Relaxed structures from a DFT study of these cases:
- (benzene)(1,3-cyclohexadiene)ruthenium adsorbed on a full inhibitor layer of acetic acid (bound by AcOH + OH* → C2H3O2* + H2O; 3.4 per nm²) on amorphous SiO2 with 4.1 OH per nm²
- the reaction O-H* + Ru(C6H6)(chd) → O-Ru(C6H6)(chd·H)* (Ru(C6H6)(chd) = (benzene)(1,3-cyclohexadiene)ruthenium) at a full inhibitor layer of acetic acid (bound by AcOH + OH* → C2H3O2* + H2O; 3.4 per nm²) on amorphous SiO2 with 4.1 OH per nm²
- the reaction Ru(C6H6)(chd) → Ru(C6H6)* + chd (Ru(C6H6)(chd) = (benzene)(1,3-cyclohexadiene)ruthenium) at a full inhibitor layer of acetic acid (bound by AcOH + OH* → C2H3O2* + H2O; 3.4 per nm²) on amorphous SiO2 with 4.1 OH per nm²
- the reaction [C2H3O2]* + Ru(C6H6)(chd) → [C2H3O2]Ru(C6H6)* + chd (Ru(C6H6)(chd) = (benzene)(1,3-cyclohexadiene)ruthenium) at a full inhibitor layer of acetic acid (bound by AcOH + OH* → C2H3O2* + H2O; 3.4 per nm²) on amorphous SiO2 with 4.1 OH per nm²
- (benzene)(1,3-cyclohexadiene)ruthenium adsorbed on a full inhibitor layer of acetic acid (bound by AcOH + OH* → C2H3O2* + H2O; 3.4 per nm²), less one molecule per cell, on amorphous SiO2 with 4.1 OH per nm²
- the reaction O-H* + Ru(C6H6)(chd) → O-Ru(C6H6)(chd·H)* (Ru(C6H6)(chd) = (benzene)(1,3-cyclohexadiene)ruthenium) at a full inhibitor layer of acetic acid (bound by AcOH + OH* → C2H3O2* + H2O; 3.4 per nm²), less one molecule per cell, on amorphous SiO2 with 4.1 OH per nm²
- the reaction [C2H3O2]* + Ru(C6H6)(chd) → [C2H3O2]Ru(C6H6)* + chd (Ru(C6H6)(chd) = (benzene)(1,3-cyclohexadiene)ruthenium) at a full inhibitor layer of acetic acid (bound by AcOH + OH* → C2H3O2* + H2O; 3.4 per nm²), less one molecule per cell, on amorphous SiO2 with 4.1 OH per nm²
- the reaction Ru(C6H6)(chd) → Ru(C6H6)* + chd (Ru(C6H6)(chd) = (benzene)(1,3-cyclohexadiene)ruthenium) at a full inhibitor layer of acetic acid (bound by AcOH + OH* → C2H3O2* + H2O; 3.4 per nm²), less one molecule per cell, on amorphous SiO2 with 4.1 OH per nm²

They can include metastable forms and reference structures, such as a clean host or a free molecule. Learned potentials proposed many of the starting structures, and made any amorphous part.

A slab (C20H34O64RuSi29), relaxed in r2SCAN+rVV10 with the first 34 atoms held:
148
Lattice="12.0481 0 0 -0.1842 12.0409 0 0 0 30" pbc="T T F"
H 6.495 8.504 6
H 1.397 2.37 6.221
H 5.891 4.253 6.189
H 11.44 11.547 6.235
O 0.269 11.591 6.618
O 0.771 2.226 6.933
O 8.161 3.645 7.092
H 10.633 4.226 7.212
Si 6.606 3.958 7.436
Si 6.571 8.685 7.449
Si 0.771 0.764 7.654
O 7.192 10.182 7.744
H 2.94 4.14 7.884
Si 9.444 3.98 8.027
O 5.941 2.668 8.148
O 7.549 7.546 8.092
O 5.076 8.57 8.086
O 2.237 0.405 8.21
O 6.488 5.182 8.481
O 9.145 0.083 8.704
O 11.695 0.874 8.784
O 9.067 5.368 8.81
O 3.884 10.753 8.875
O 9.703 2.679 8.951
Si 7.654 6.183 8.968
Si 7.948 10.878 9.001
Si 3.326 0.06 9.346
Si 10.2 1.178 9.301
Si 4.285 9.267 9.312
O 8.806 9.659 9.647
O 2.968 8.441 9.835
O 6.863 11.426 10.101
O 5.329 9.28 10.562
O 2.308 11.819 10.685
Si 3.001 4.3 9.332
O 2.996 5.895 9.468
O 4.47 1.165 9.662
Si 5.355 2.521 9.659
O 4.372 3.749 9.987
O 1.793 3.605 10.162
O 7.309 6.469 10.517
Si 2.854 7.024 10.583
O 6.538 2.65 10.772
O 10.336 1.094 10.908
Si 9.218 9.478 11.208
O 1.425 6.796 11.319
O 10.711 10.004 11.45
O 11.744 3.259 11.588
O 4.149 7.026 11.576
Si 1.312 3.313 11.685
O 9.019 7.967 11.736
Si 7.115 11.473 11.711
O 9.049 3.163 11.768
Si 10.46 2.348 11.944
Si 4.977 8.4 11.915
Si 7.599 2.461 11.978
Si 7.672 7.09 11.957
Si 2.019 0.295 12.136
O 7.887 0.877 12.079
O 8.216 10.378 12.084
O 1.996 1.928 12.217
O 0.327 11.845 12.361
O 6.415 7.972 12.521
O 1.721 4.572 12.662
O 5.894 11.21 12.745
Si 1.19 6.113 12.779
Si 11.425 10.616 12.765
O 3.974 9.224 12.875
O 7.951 5.93 13.033
O 2.779 11.603 13.232
O 0.286 9.379 13.282
O 10.736 1.801 13.431
O 11.72 6.1 13.371
O 7.066 2.857 13.465
O 1.928 7.181 13.775
O 10.33 11.225 13.809
Si 3.366 10.272 13.952
H 5.538 4.845 14.123
Si 1.138 8.506 14.347
H 5.208 6.552 14.375
Si 5.918 11.336 14.383
Si 10.267 0.665 14.483
Si 8.558 5.712 14.511
O 9.258 4.265 14.564
O 6.134 0.843 14.78
O 8.714 1.049 14.802
Si 7.344 1.902 14.762
O 9.679 6.854 14.834
C 5.214 5.577 14.867
Si 11.263 6.56 14.876
O 2.272 9.514 14.89
O 4.561 10.69 14.94
H 0.972 2.24 15.008
O 7.197 10.463 14.951
H 4.217 5.336 15.223
O 0.014 7.907 15.355
H 9.417 3.9 15.467
H 1.313 11.914 15.644
C 1.814 2.025 15.657
O 7.457 5.93 15.696
O 11.112 0.581 15.834
H 9.529 9.764 15.819
C 2.111 0.683 16.008
H 2.27 4.117 15.978
O 11.663 5.413 15.967
C 6.168 5.608 16.016
O 7.16 2.775 16.138
C 2.562 3.097 16.189
C 7.607 10.566 16.252
H 11.447 1.282 16.416
H 8.382 8.61 16.468
C 8.734 9.641 16.556
C 3.196 0.43 16.887
O 9.157 3.296 17.001
O 7.083 11.33 17.023
C 3.612 2.834 17.106
C 8 2.972 17.174
O 5.888 5.417 17.165
H 3.23 11.456 17.192
C 0.036 5.716 17.258
C 3.964 1.494 17.407
H 4.155 3.662 17.545
O 1.197 5.701 17.531
H 9.104 9.83 17.559
Ru 1.798 1.815 17.874
H 11.351 3.214 17.892
H 10.48 6.962 17.856
H 4.767 1.279 18.099
H 10.193 5.247 18.119
C 10.951 6.028 18.18
H 10.227 1.048 18.253
C 11.858 2.463 18.49
C 7.368 2.757 18.498
H 6.434 3.316 18.547
H 7.135 1.692 18.588
H 11.569 11.398 18.681
C 10.959 1.345 19.008
H 11.315 6.139 19.197
H 8.047 3.057 19.291
C 11.82 0.153 19.429
C 0.831 2.943 19.379
C 1.221 0.579 19.55
H 1.085 3.986 19.523
H 1.723 11.823 19.828
H 10.38 1.722 19.863
C 1.576 1.894 19.992
H 11.282 11.765 20.377
H 2.434 2.102 20.621

A slab (C20H34O64RuSi29), relaxed in r2SCAN+rVV10 with the first 34 atoms held:
148
Lattice="12.0481 0 0 -0.1842 12.0409 0 0 0 30" pbc="T T F"
H 6.495 8.504 6
H 1.397 2.37 6.221
H 5.891 4.253 6.189
H 11.44 11.547 6.236
O 0.269 11.591 6.618
O 0.771 2.226 6.933
O 8.161 3.645 7.092
H 10.633 4.226 7.212
Si 6.606 3.958 7.436
Si 6.571 8.685 7.449
Si 0.771 0.764 7.654
O 7.192 10.182 7.744
H 2.94 4.14 7.884
Si 9.444 3.98 8.027
O 5.941 2.668 8.148
O 7.549 7.546 8.092
O 5.076 8.57 8.086
O 2.237 0.405 8.21
O 6.488 5.182 8.481
O 9.145 0.083 8.704
O 11.695 0.874 8.784
O 9.067 5.368 8.81
O 3.884 10.753 8.875
O 9.703 2.679 8.951
Si 7.654 6.183 8.968
Si 7.948 10.878 9.001
Si 3.326 0.06 9.346
Si 10.2 1.178 9.301
Si 4.285 9.267 9.312
O 8.806 9.659 9.647
O 2.968 8.441 9.835
O 6.863 11.426 10.101
O 5.329 9.28 10.562
O 2.308 11.819 10.685
Si 2.992 4.301 9.328
O 2.98 5.895 9.476
O 4.469 1.167 9.665
Si 5.348 2.528 9.657
O 4.364 3.754 9.981
O 1.786 3.578 10.136
O 7.316 6.464 10.518
Si 2.838 7.026 10.59
O 6.53 2.674 10.768
O 10.333 1.101 10.906
Si 9.212 9.493 11.213
O 1.41 6.792 11.326
O 10.701 10.016 11.479
O 11.736 3.277 11.569
O 4.138 7.034 11.578
Si 1.307 3.316 11.665
O 9.016 7.985 11.735
Si 7.116 11.498 11.708
O 9.044 3.188 11.766
Si 10.453 2.368 11.924
Si 4.982 8.392 11.919
Si 7.591 2.489 11.971
Si 7.685 7.086 11.954
Si 2.01 0.296 12.132
O 7.887 0.906 12.052
O 8.215 10.403 12.091
O 1.97 1.925 12.211
O 0.332 11.814 12.363
O 6.42 7.952 12.519
O 1.742 4.569 12.621
O 5.896 11.259 12.749
Si 1.218 6.104 12.8
Si 11.423 10.606 12.797
O 4 9.251 12.876
O 8.045 5.928 13.008
O 2.765 11.626 13.251
O 10.724 1.821 13.411
O 11.756 6.075 13.425
O 0.223 9.35 13.357
O 7.057 2.881 13.461
O 1.964 7.224 13.727
Si 3.362 10.282 13.946
O 10.373 11.248 13.869
Si 1.151 8.486 14.366
Si 5.898 11.389 14.382
Si 10.243 0.698 14.465
Si 8.539 5.753 14.528
O 8.671 1.022 14.724
O 9.115 4.258 14.707
O 6.102 0.894 14.8
Si 7.339 1.931 14.753
Si 11.295 6.517 14.932
O 9.711 6.824 14.905
O 2.267 9.532 14.884
O 4.54 10.747 14.936
O 7.158 10.499 14.972
O 7.182 6.115 15.414
O 0.101 7.819 15.422
H 9.461 4.008 15.579
O 1.592 4.956 15.571
H 9.52 9.735 15.821
O 11.029 0.784 15.873
H 2.958 0.474 15.958
O 11.484 5.314 16.058
O 7.224 2.748 16.182
C 7.638 10.618 16.241
C 0.645 4.731 16.282
H 8.303 8.606 16.359
H 10.64 1.419 16.491
C 8.697 9.609 16.527
C 7.101 5.903 16.746
H 4.994 5.642 16.766
C 2.854 0.648 17.021
O 7.234 11.459 17.006
O 9.292 2.71 17.055
H 5.517 7.279 17.1
H 4.731 9.635 17.059
H 4.83 1.517 17.229
C 8.089 2.694 17.217
H 0.741 11.728 17.153
C 5.751 6.23 17.29
O 8.044 5.489 17.38
H 1.483 3.162 17.451
C 0.641 3.849 17.484
H 2.327 9.017 17.453
H 9.051 9.715 17.547
H 11.744 3.316 17.571
C 1.702 0.202 17.702
C 3.921 1.235 17.747
C 4.296 9.627 18.052
C 2.939 9.253 18.32
H 0.732 4.484 18.37
H 5.718 6.037 18.358
C 7.408 2.586 18.533
H 6.517 3.212 18.549
H 7.09 1.544 18.645
Ru 3.259 11.351 18.741
C 1.554 0.414 19.102
C 3.773 1.481 19.138
H 5.972 10.602 19.076
C 4.98 10.174 19.174
H 8.089 2.854 19.334
H 2.869 7.414 19.437
H 0.67 0.071 19.62
C 2.603 8.472 19.575
H 4.579 1.928 19.704
H 1.521 8.495 19.73
C 2.597 1.06 19.807
C 4.176 10.253 20.358
C 3.334 9.066 20.785
H 2.52 1.186 20.88
H 4.591 10.835 21.178
H 3.968 8.312 21.269
H 2.618 9.393 21.543

A slab (C8H20O64Si29), relaxed in r2SCAN+rVV10 with the first 34 atoms held:
121
Lattice="12.0481 0 0 -0.1842 12.0409 0 0 0 27.5" pbc="T T F"
H 6.495 8.504 6
H 1.397 2.37 6.221
H 5.891 4.253 6.189
H 11.44 11.547 6.235
O 0.269 11.591 6.618
O 0.771 2.226 6.933
O 8.161 3.645 7.092
H 10.633 4.226 7.212
Si 6.606 3.958 7.436
Si 6.571 8.685 7.449
Si 0.771 0.764 7.654
O 7.192 10.182 7.743
H 2.94 4.14 7.884
Si 9.444 3.98 8.027
O 5.941 2.668 8.148
O 7.549 7.546 8.092
O 5.076 8.57 8.086
O 2.237 0.405 8.21
O 6.488 5.182 8.481
O 9.145 0.083 8.704
O 11.695 0.874 8.784
O 9.067 5.368 8.81
O 3.884 10.753 8.875
O 9.703 2.679 8.951
Si 7.654 6.183 8.968
Si 7.948 10.878 9
Si 3.326 0.06 9.347
Si 10.2 1.178 9.301
Si 4.285 9.267 9.312
O 8.806 9.659 9.647
O 2.968 8.441 9.835
O 6.863 11.426 10.101
O 5.329 9.28 10.562
O 2.308 11.819 10.685
Si 2.995 4.3 9.328
O 2.985 5.893 9.476
O 4.47 1.166 9.664
Si 5.35 2.526 9.657
O 4.366 3.752 9.983
O 1.788 3.578 10.135
O 7.308 6.47 10.513
Si 2.841 7.027 10.589
O 6.532 2.67 10.769
O 10.333 1.098 10.906
Si 9.209 9.492 11.214
O 1.41 6.791 11.32
O 10.697 10.016 11.481
O 11.737 3.273 11.567
O 4.135 7.038 11.584
Si 1.308 3.312 11.663
O 9.016 7.982 11.734
Si 7.11 11.493 11.711
O 9.045 3.183 11.767
Si 10.455 2.364 11.925
Si 7.681 7.086 11.948
Si 4.981 8.396 11.923
Si 7.592 2.482 11.973
Si 2.012 0.294 12.134
O 7.887 0.899 12.056
O 8.206 10.395 12.093
O 1.974 1.923 12.211
O 0.33 11.819 12.354
O 6.419 7.951 12.522
O 1.74 4.568 12.619
Si 1.216 6.102 12.791
Si 11.427 10.609 12.793
O 5.889 11.259 12.756
O 4.006 9.251 12.89
O 8.042 5.914 12.987
O 0.235 9.354 13.346
O 2.76 11.616 13.252
O 10.729 1.818 13.41
O 11.751 6.072 13.412
O 7.06 2.874 13.463
O 1.958 7.216 13.727
O 10.38 11.247 13.871
Si 3.362 10.283 13.96
Si 1.151 8.486 14.361
Si 5.894 11.383 14.392
Si 10.254 0.698 14.47
Si 8.541 5.74 14.504
O 8.682 1.021 14.735
O 9.131 4.252 14.683
O 6.115 0.886 14.812
Si 7.347 1.926 14.755
Si 11.284 6.522 14.912
O 9.699 6.825 14.883
O 2.273 9.516 14.894
O 7.159 10.489 14.962
O 4.536 10.747 14.959
O 7.18 6.093 15.387
O 0.09 7.82 15.408
H 9.474 3.994 15.554
O 1.576 4.946 15.588
H 9.541 9.771 15.76
O 11.045 0.792 15.873
O 11.462 5.32 16.042
O 7.24 2.76 16.176
C 7.643 10.589 16.231
C 0.611 4.722 16.275
H 8.373 8.597 16.308
H 10.642 1.413 16.495
C 8.738 9.61 16.482
H 4.987 5.661 16.727
C 7.093 5.922 16.722
O 9.312 2.746 17.039
H 5.509 7.309 16.996
O 7.213 11.391 17.023
C 8.108 2.72 17.206
C 5.736 6.269 17.238
H 1.396 3.113 17.42
O 8.026 5.529 17.381
H 11.66 3.309 17.528
C 0.571 3.817 17.461
H 9.111 9.714 17.496
H 5.689 6.115 18.312
H 0.668 4.435 18.357
C 7.437 2.618 18.527
H 7.112 1.58 18.64
H 6.552 3.249 18.552
H 8.129 2.881 19.321

A slab (C8H20O64Si29), relaxed in r2SCAN+rVV10 with the first 34 atoms held:
121
Lattice="12.0481 0 0 -0.1842 12.0409 0 0 0 27.5" pbc="T T F"
H 6.495 8.504 6
H 1.397 2.37 6.221
H 5.891 4.253 6.189
H 11.44 11.547 6.235
O 0.269 11.591 6.618
O 0.771 2.226 6.933
O 8.161 3.645 7.092
H 10.633 4.226 7.212
Si 6.606 3.958 7.436
Si 6.571 8.685 7.449
Si 0.771 0.764 7.654
O 7.192 10.182 7.743
H 2.94 4.14 7.884
Si 9.444 3.98 8.027
O 5.941 2.668 8.148
O 7.549 7.546 8.092
O 5.076 8.57 8.086
O 2.237 0.405 8.21
O 6.488 5.182 8.481
O 9.145 0.083 8.704
O 11.695 0.874 8.784
O 9.067 5.368 8.81
O 3.884 10.753 8.875
O 9.703 2.679 8.951
Si 7.654 6.183 8.968
Si 7.948 10.878 9
Si 3.326 0.06 9.347
Si 10.2 1.178 9.301
Si 4.285 9.267 9.312
O 8.806 9.659 9.647
O 2.968 8.441 9.835
O 6.863 11.426 10.101
O 5.329 9.28 10.562
O 2.308 11.819 10.685
Si 3.009 4.296 9.326
O 3.031 5.893 9.448
O 4.47 1.161 9.657
Si 5.353 2.514 9.655
O 4.373 3.741 9.988
O 1.795 3.603 10.146
O 7.313 6.453 10.523
Si 2.863 7.018 10.561
O 6.53 2.629 10.769
O 10.323 1.096 10.905
O 1.411 6.789 11.247
Si 9.197 9.48 11.22
O 11.718 3.279 11.526
O 10.671 10.021 11.521
O 4.139 7.028 11.576
O 9.021 3.178 11.747
Si 1.285 3.311 11.659
O 9.01 7.964 11.737
Si 7.097 11.476 11.713
Si 10.437 2.374 11.911
Si 4.973 8.398 11.917
Si 7.586 2.451 11.976
Si 7.674 7.076 11.964
Si 1.991 0.284 12.135
O 7.892 0.87 12.09
O 8.174 10.361 12.093
O 1.949 1.921 12.205
O 0.309 11.812 12.362
O 6.406 7.946 12.523
O 1.685 4.579 12.628
Si 1.161 6.124 12.705
O 5.859 11.232 12.731
Si 11.382 10.633 12.841
O 3.979 9.231 12.88
O 7.99 5.93 13.049
O 11.678 6.165 13.258
O 2.734 11.595 13.253
O 10.711 1.86 13.397
O 0.176 9.371 13.412
O 7.037 2.848 13.453
O 1.91 7.183 13.701
O 10.333 11.301 13.897
Si 3.342 10.263 13.96
H 5.632 4.766 14.079
H 5.103 6.429 14.261
Si 1.116 8.463 14.366
Si 5.893 11.338 14.373
Si 10.29 0.772 14.512
Si 8.512 5.697 14.558
O 9.091 4.202 14.689
O 6.147 0.836 14.784
Si 7.331 1.925 14.772
C 5.198 5.476 14.785
Si 11.297 6.449 14.824
O 8.73 1.124 14.857
O 9.719 6.735 14.931
O 2.264 9.469 14.886
O 7.164 10.437 14.907
O 4.526 10.722 14.944
H 4.22 5.132 15.108
O 0.081 7.735 15.401
H 9.204 3.879 15.619
O 11.775 5.087 15.599
O 7.374 6.045 15.676
H 9.443 9.58 15.709
O 11.212 0.86 15.817
C 6.092 5.653 15.969
O 7.039 2.809 16.124
H 11.43 1.721 16.212
C 7.591 10.5 16.207
H 8.257 8.508 16.429
C 8.675 9.516 16.48
C 11.669 4.542 16.837
O 11.907 3.374 16.988
O 7.107 11.268 16.996
O 5.772 5.527 17.116
C 7.768 3.008 17.24
O 8.925 3.373 17.182
H 9.095 9.694 17.465
H 10.247 5.852 17.709
C 11.257 5.487 17.918
H 11.923 6.352 17.937
H 6.668 1.724 18.489
C 7.007 2.761 18.488
H 6.123 3.401 18.484
H 11.26 4.977 18.876
H 7.628 2.967 19.355

A slab (C8H20O64Si29), relaxed in r2SCAN+rVV10 with the first 34 atoms held:
121
Lattice="12.0481 0 0 -0.1842 12.0409 0 0 0 27.5" pbc="T T F"
H 6.495 8.504 6
H 1.397 2.37 6.221
H 5.891 4.253 6.189
H 11.44 11.547 6.235
O 0.269 11.591 6.618
O 0.771 2.226 6.933
O 8.161 3.645 7.092
H 10.633 4.226 7.212
Si 6.606 3.958 7.436
Si 6.571 8.685 7.449
Si 0.771 0.764 7.654
O 7.192 10.182 7.743
H 2.94 4.14 7.884
Si 9.444 3.98 8.027
O 5.941 2.668 8.148
O 7.549 7.546 8.092
O 5.076 8.57 8.086
O 2.237 0.405 8.21
O 6.488 5.182 8.481
O 9.145 0.083 8.704
O 11.695 0.874 8.784
O 9.067 5.368 8.81
O 3.884 10.753 8.875
O 9.703 2.679 8.951
Si 7.654 6.183 8.968
Si 7.948 10.878 9
Si 3.326 0.06 9.347
Si 10.2 1.178 9.301
Si 4.285 9.267 9.312
O 8.806 9.659 9.647
O 2.968 8.441 9.835
O 6.863 11.426 10.101
O 5.329 9.28 10.562
O 2.308 11.819 10.685
Si 3.006 4.296 9.326
O 3.018 5.892 9.45
O 4.469 1.163 9.658
Si 5.352 2.518 9.657
O 4.371 3.745 9.987
O 1.794 3.597 10.145
O 7.31 6.46 10.517
Si 2.86 7.019 10.563
O 6.524 2.635 10.775
O 10.319 1.096 10.906
Si 9.202 9.486 11.218
O 1.408 6.796 11.252
O 11.714 3.274 11.521
O 10.678 10.027 11.516
O 4.14 7.024 11.571
Si 1.281 3.31 11.658
O 9.018 7.972 11.729
Si 7.101 11.48 11.713
O 9.015 3.182 11.753
Si 10.431 2.376 11.908
Si 4.982 8.387 11.917
Si 7.578 2.459 11.986
Si 7.686 7.076 11.953
Si 1.997 0.285 12.136
O 7.888 0.877 12.088
O 8.183 10.37 12.093
O 1.948 1.921 12.207
O 0.316 11.811 12.369
O 6.418 7.938 12.52
O 1.669 4.58 12.625
Si 1.152 6.126 12.706
O 5.869 11.235 12.742
Si 11.386 10.632 12.839
O 3.988 9.226 12.878
O 8.055 5.913 13.001
O 11.668 6.172 13.266
O 2.743 11.593 13.251
O 10.702 1.87 13.401
O 0.171 9.367 13.417
O 7.036 2.848 13.469
O 1.904 7.18 13.706
O 10.337 11.303 13.894
Si 3.348 10.256 13.954
Si 1.114 8.46 14.368
Si 5.894 11.342 14.381
Si 10.287 0.772 14.506
Si 8.498 5.727 14.535
O 6.143 0.837 14.806
O 8.721 1.097 14.848
Si 7.333 1.924 14.782
O 9.013 4.228 14.757
Si 11.291 6.453 14.834
O 9.711 6.745 14.948
O 2.266 9.467 14.883
O 7.178 10.452 14.923
O 4.531 10.709 14.946
O 7.147 6.218 15.368
O 0.083 7.735 15.411
O 11.756 5.08 15.596
H 9.209 3.891 15.665
O 11.207 0.856 15.815
H 8.686 8.701 16.01
H 9.642 10.159 16.067
H 11.42 1.714 16.217
O 7.092 2.765 16.18
C 7.565 10.509 16.23
C 8.767 9.669 16.501
C 7.053 6.285 16.711
H 5.674 7.906 16.677
C 11.728 4.537 16.841
H 4.937 6.323 16.805
O -0.028 3.38 16.981
O 6.98 11.185 17.038
O 9.091 3.099 17.135
C 7.912 2.839 17.25
C 5.779 6.928 17.15
O 7.92 5.861 17.44
H 8.909 9.56 17.572
H 10.238 5.678 17.804
C 11.303 5.462 17.933
H 11.847 6.406 17.873
H 5.757 7.024 18.231
H 6.911 1.53 18.548
C 7.217 2.579 18.536
H 6.31 3.181 18.59
H 11.454 4.988 18.898
H 7.876 2.793 19.371

A slab (C20H34O64RuSi29), relaxed in r2SCAN+rVV10 with the first 34 atoms held:
148
Lattice="12.0481 0 0 -0.1842 12.0409 0 0 0 30" pbc="T T F"
H 6.495 8.504 6
H 1.397 2.37 6.221
H 5.891 4.253 6.189
H 11.44 11.547 6.235
O 0.269 11.591 6.618
O 0.771 2.226 6.933
O 8.161 3.645 7.092
H 10.633 4.226 7.212
Si 6.606 3.958 7.436
Si 6.571 8.685 7.449
Si 0.771 0.764 7.654
O 7.192 10.182 7.744
H 2.94 4.14 7.884
Si 9.444 3.98 8.027
O 5.941 2.668 8.148
O 7.549 7.546 8.092
O 5.076 8.57 8.086
O 2.237 0.405 8.21
O 6.488 5.182 8.481
O 9.145 0.083 8.704
O 11.695 0.874 8.784
O 9.067 5.368 8.81
O 3.884 10.753 8.875
O 9.703 2.679 8.951
Si 7.654 6.183 8.968
Si 7.948 10.878 9.001
Si 3.326 0.06 9.346
Si 10.2 1.178 9.301
Si 4.285 9.267 9.312
O 8.806 9.659 9.647
O 2.968 8.441 9.835
O 6.863 11.426 10.101
O 5.329 9.28 10.562
O 2.308 11.819 10.685
Si 3.012 4.286 9.326
O 3.028 5.883 9.453
O 4.471 1.16 9.658
Si 5.358 2.511 9.657
O 4.377 3.738 9.994
O 1.797 3.58 10.133
O 7.308 6.46 10.516
Si 2.859 7.017 10.555
O 6.541 2.623 10.761
O 10.326 1.091 10.904
O 1.398 6.795 11.228
Si 9.18 9.498 11.231
O 11.721 3.259 11.528
Si 1.284 3.295 11.647
O 4.133 7.027 11.575
O 10.629 10.07 11.575
O 9.025 7.971 11.728
Si 7.076 11.484 11.715
O 9.029 3.168 11.757
Si 10.442 2.351 11.934
Si 7.696 7.077 11.946
Si 4.985 8.387 11.919
Si 7.593 2.442 11.975
Si 1.978 0.275 12.13
O 7.906 0.863 12.083
O 8.114 10.333 12.1
O 1.962 1.916 12.211
O 0.296 11.821 12.368
O 6.417 7.918 12.522
O 1.695 4.581 12.594
Si 1.15 6.118 12.678
O 5.816 11.3 12.723
O 4.014 9.217 12.906
Si 11.35 10.675 12.897
O 8.047 5.903 12.992
O 11.672 6.119 13.248
O 2.713 11.562 13.238
O 10.723 1.854 13.418
O 7.012 2.841 13.437
O 0.142 9.388 13.444
H 5.736 5.461 13.468
O 1.886 7.183 13.678
Si 3.337 10.246 13.961
O 10.356 11.353 13.985
H 4.225 5.911 14.308
H 2.968 3.657 14.414
C 5.21 5.466 14.418
Si 1.092 8.458 14.36
Si 5.86 11.376 14.367
Si 8.524 5.617 14.501
Si 10.317 0.845 14.631
O 9.122 4.131 14.63
H 5.107 4.423 14.727
O 6.136 0.857 14.834
Si 7.323 1.948 14.777
Si 11.298 6.404 14.811
O 7.099 10.416 14.846
O 8.71 1.154 14.861
H 3.209 1.271 14.865
O 9.716 6.65 14.939
O 2.257 9.446 14.883
O 4.485 10.776 14.951
C 2.89 3.296 15.43
O 0.071 7.694 15.39
H 9.272 3.805 15.548
C 5.961 6.176 15.493
O 11.79 5.044 15.607
O 7.31 5.918 15.554
H 9.15 9.092 15.567
C 2.981 1.953 15.673
O 11.106 1.101 15.952
O 6.958 2.888 16.087
C 7.51 10.306 16.146
H 7.74 8.22 16.158
H 2.854 5.295 16.301
O 5.47 6.875 16.333
C 8.363 9.101 16.32
H 10.795 10.881 16.448
C 2.784 4.232 16.501
C 11.641 4.622 16.875
C 2.811 1.43 16.994
H 1.439 10.808 17.02
O 7.178 11.094 16.992
Ru 0.708 1.423 17.14
H 3.222 0.449 17.216
C 7.622 3.322 17.162
O 8.826 3.49 17.171
O 11.944 3.495 17.182
H 8.784 9.063 17.319
H 11.484 9.557 17.358
C 11.303 10.64 17.382
H 10.116 5.959 17.535
C 0.601 11.331 17.474
C 2.628 3.773 17.774
C 11.106 5.621 17.85
H 11.762 6.496 17.871
C 2.508 2.37 18.048
H 6.045 4.431 18.017
H 10.016 0.992 18.226
C 6.713 3.615 18.305
H 9.391 10.649 18.421
H 6.085 2.747 18.507
C 1.056 0.068 18.638
H 2.583 4.471 18.604
C 10.417 10.974 18.588
H 11.037 5.173 18.835
C 10.603 0.417 18.946
C 12.023 0.933 19.022
H 2.033 0.106 19.106
H 2.622 2.068 19.084
H 7.288 3.897 19.182
H 10.802 10.421 19.453
H 0.186 1.686 19.779
H 10.122 0.556 19.921
